Relaxed structures: F-43m GaAs(110) on R-3m CuAlO2(01-12)

3 cells of GaAs(110) on 4 of CuAlO2(01-12), with [001] along [2-1-10]; the film is strained by +0.3% and −1.9% in the plane and +0.3% along its normal. The learned potential PET-MAD placed the film on the substrate, for up to three pairs of terminations. DFT then relaxed up to 6 Å on each side of the interface, with the rest of the substrate held and the rest of the film rigid, and the same atoms of each slab alone.

The interface (32 Al, 36 As, 32 Cu, 36 Ga and 64 O atoms), relaxed in r2SCAN+rVV10:
200
Lattice="5.6686 0 0 0 11.7613 0 0 0 56" pbc="T T F"
O 1.416 2.818 6.956
O 4.25 2.818 6.956
O 1.416 8.699 6.956
O 4.25 8.699 6.956
Cu 1.417 1.032 7.444
Cu 4.252 1.032 7.444
Cu 1.417 6.912 7.444
Cu 4.252 6.912 7.444
Al 2.834 3.791 7.521
Al 5.668 3.791 7.521
Al 2.834 9.671 7.521
Al 5.668 9.671 7.521
O 1.416 5.087 7.866
O 4.251 5.087 7.866
O 1.416 10.967 7.866
O 4.251 10.967 7.866
O 2.833 3.541 9.354
O 5.668 3.541 9.354
O 2.833 9.421 9.354
O 5.668 9.421 9.354
Cu 0.001 1.752 9.826
Cu 2.835 1.752 9.826
Al 1.416 4.711 9.796
Al 4.25 4.711 9.796
Cu 0.001 7.633 9.826
Cu 2.835 7.633 9.826
Al 1.416 10.591 9.796
Al 4.25 10.591 9.796
O 0 5.853 10.303
O 2.834 5.853 10.303
O 0 11.734 10.303
O 2.834 11.734 10.303
O 1.417 4.255 11.652
O 4.251 4.255 11.652
O 1.417 10.135 11.652
O 4.251 10.135 11.652
Cu 1.417 2.466 12.161
Cu 4.252 2.466 12.161
Al 0 5.406 12.161
Al 2.834 5.406 12.161
Cu 1.417 8.346 12.161
Cu 4.252 8.346 12.161
Al 0 11.286 12.161
Al 2.834 11.286 12.161
O 1.417 0.677 12.68
O 4.252 0.677 12.68
O 1.417 6.558 12.68
O 4.252 6.558 12.68
O 0 4.937 14.001
O 2.834 4.937 14.001
O 0 10.818 14.001
O 2.834 10.818 14.001
Al 1.417 0.208 14.519
Al 4.252 0.208 14.519
Cu 0 3.148 14.519
Cu 2.834 3.148 14.519
Al 1.417 6.089 14.519
Al 4.252 6.089 14.519
Cu 0 9.029 14.519
Cu 2.834 9.029 14.519
O 0 1.36 15.037
O 2.834 1.36 15.037
O 0 7.241 15.037
O 2.834 7.241 15.037
O 1.417 5.62 16.358
O 4.252 5.62 16.358
O 1.417 11.501 16.358
O 4.252 11.501 16.358
Al 0 0.891 16.877
Al 2.834 0.891 16.877
Cu 1.417 3.832 16.877
Cu 4.252 3.832 16.877
Al 0 6.772 16.877
Al 2.834 6.772 16.877
Cu 1.417 9.712 16.877
Cu 4.252 9.712 16.877
O 1.417 2.043 17.395
O 4.252 2.043 17.395
O 1.417 7.924 17.395
O 4.252 7.924 17.395
O 0 0.422 18.716
O 2.834 0.422 18.716
O 0 6.303 18.716
O 2.834 6.303 18.716
Al 1.417 1.574 19.234
Al 4.252 1.574 19.234
Cu 0 4.515 19.234
Cu 2.834 4.515 19.234
Al 1.417 7.455 19.234
Al 4.252 7.455 19.234
Cu 0 10.395 19.234
Cu 2.834 10.395 19.234
O 5.667 2.731 19.75
O 2.837 8.602 19.744
O 5.663 8.602 19.741
O 2.84 2.731 19.754
O 1.418 1.136 21.089
O 4.258 1.129 21.094
O 1.414 6.998 21.09
O 4.25 6.989 21.096
Cu 1.417 11.104 21.541
Al 0.001 2.279 21.598
Al 2.845 2.281 21.595
Cu 1.416 5.234 21.591
Cu 4.26 5.219 21.622
Al 2.836 8.137 21.596
Al 5.659 8.138 21.593
Cu 4.25 11.096 21.56
O 1.406 9.304 22
O 4.251 9.302 22.046
O 4.275 3.438 22.121
O 1.412 3.454 22.06
O 0.031 1.888 23.51
O 2.818 1.864 23.459
O 0 7.752 23.533
O 2.824 7.759 23.52
Al 1.412 9.046 23.81
Cu 0.038 0.076 23.947
Cu 2.796 0.069 23.878
Al 1.458 3.132 23.863
Al 4.232 9.048 23.894
Al 4.24 3.047 23.975
Cu 0.029 5.923 24.036
Cu 2.862 5.94 24.049
O 0.019 10.058 24.345
O 2.791 10.073 24.296
O 2.846 4.107 24.448
O 0.068 4.078 24.646
As 4.238 1.867 26.529
As 4.151 5.982 26.591
Ga 5.47 3.973 26.742
As 4.226 9.625 26.796
Ga 5.475 11.639 27.084
Ga 5.485 7.744 27.441
Ga 2.961 1.954 28.635
As 1.485 3.891 28.606
Ga 2.999 5.787 28.741
Ga 2.956 9.756 28.84
As 1.546 11.73 28.764
As 1.614 7.756 28.953
As 4.325 1.936 30.714
Ga 0.165 3.853 30.717
As 4.361 5.788 30.778
Ga 0.077 7.776 30.843
As 4.373 9.778 30.816
Ga 0.12 11.754 30.776
Ga 2.961 1.914 32.776
As 1.528 3.875 32.776
Ga 2.961 5.834 32.776
As 1.528 7.795 32.776
Ga 2.961 9.754 32.776
As 1.528 11.716 32.776
As 4.363 1.914 34.779
Ga 0.126 3.874 34.779
As 4.363 5.835 34.779
Ga 0.126 7.794 34.779
As 4.363 9.755 34.779
Ga 0.126 11.715 34.779
Ga 2.961 1.914 36.783
As 1.528 3.875 36.783
Ga 2.961 5.834 36.783
As 1.528 7.795 36.783
Ga 2.961 9.754 36.783
As 1.528 11.716 36.783
As 4.363 1.914 38.786
Ga 0.126 3.874 38.786
As 4.363 5.835 38.786
Ga 0.126 7.794 38.786
As 4.363 9.755 38.786
Ga 0.126 11.715 38.786
Ga 2.961 1.914 40.79
As 1.528 3.875 40.79
Ga 2.961 5.834 40.79
As 1.528 7.795 40.79
Ga 2.961 9.754 40.79
As 1.528 11.716 40.79
As 4.363 1.914 42.794
Ga 0.126 3.874 42.794
As 4.363 5.835 42.794
Ga 0.126 7.794 42.794
As 4.363 9.755 42.794
Ga 0.126 11.715 42.794
Ga 2.946 1.913 44.777
As 1.503 3.874 44.813
Ga 2.946 5.833 44.777
As 1.503 7.794 44.813
Ga 2.946 9.754 44.777
As 1.503 11.714 44.813
As 4.371 1.91 46.778
As 4.371 5.83 46.778
As 4.371 9.751 46.778
Ga 0.143 3.87 46.887
Ga 0.143 7.791 46.887
Ga 0.143 11.711 46.887
Ga 2.55 1.906 48.363
Ga 2.55 5.827 48.363
Ga 2.55 9.747 48.363
As 1.343 3.866 49.046
As 1.343 7.786 49.046
As 1.343 11.707 49.046

The strained slab of F-43m GaAs(110) alone (36 As and 36 Ga atoms), relaxed in r2SCAN+rVV10:
72
Lattice="5.6686 0 0 0 11.7613 0 0 0 35.84" pbc="T T F"
As 4.172 1.906 6.659
As 4.174 5.826 6.658
As 4.173 9.747 6.66
Ga 5.382 3.865 7.341
Ga 5.381 7.788 7.341
Ga 5.381 11.708 7.342
Ga 2.974 1.91 8.819
Ga 2.975 5.83 8.818
Ga 2.974 9.751 8.818
As 1.532 3.871 8.926
As 1.532 7.79 8.926
As 1.532 11.711 8.927
As 4.337 1.914 10.891
Ga 0.112 3.873 10.928
As 4.337 5.834 10.891
Ga 0.112 7.794 10.928
As 4.337 9.755 10.891
Ga 0.112 11.714 10.928
Ga 2.958 1.914 12.912
As 1.526 3.875 12.912
Ga 2.958 5.834 12.912
As 1.526 7.795 12.912
Ga 2.958 9.755 12.912
As 1.526 11.716 12.912
As 4.36 1.915 14.915
Ga 0.124 3.874 14.915
As 4.36 5.835 14.915
Ga 0.124 7.794 14.915
As 4.36 9.755 14.915
Ga 0.124 11.715 14.915
Ga 2.958 1.914 16.919
As 1.526 3.875 16.919
Ga 2.958 5.834 16.919
As 1.526 7.795 16.919
Ga 2.958 9.755 16.919
As 1.526 11.716 16.919
As 4.36 1.915 18.922
Ga 0.124 3.874 18.922
As 4.36 5.835 18.922
Ga 0.124 7.794 18.922
As 4.36 9.755 18.922
Ga 0.124 11.715 18.922
Ga 2.958 1.914 20.926
As 1.526 3.875 20.926
Ga 2.958 5.834 20.926
As 1.526 7.795 20.926
Ga 2.958 9.755 20.926
As 1.526 11.716 20.926
As 4.36 1.915 22.929
Ga 0.124 3.874 22.929
As 4.36 5.835 22.929
Ga 0.124 7.794 22.929
As 4.36 9.755 22.929
Ga 0.124 11.715 22.929
Ga 2.943 1.913 24.913
As 1.501 3.874 24.949
Ga 2.943 5.834 24.913
As 1.501 7.794 24.949
Ga 2.943 9.754 24.913
As 1.501 11.715 24.949
As 4.368 1.91 26.913
As 4.368 5.83 26.913
As 4.368 9.751 26.913
Ga 0.14 3.87 27.022
Ga 0.14 7.791 27.022
Ga 0.14 11.711 27.022
Ga 2.548 1.906 28.498
Ga 2.548 5.827 28.498
Ga 2.548 9.747 28.498
As 1.341 3.866 29.182
As 1.341 7.787 29.182
As 1.341 11.707 29.182
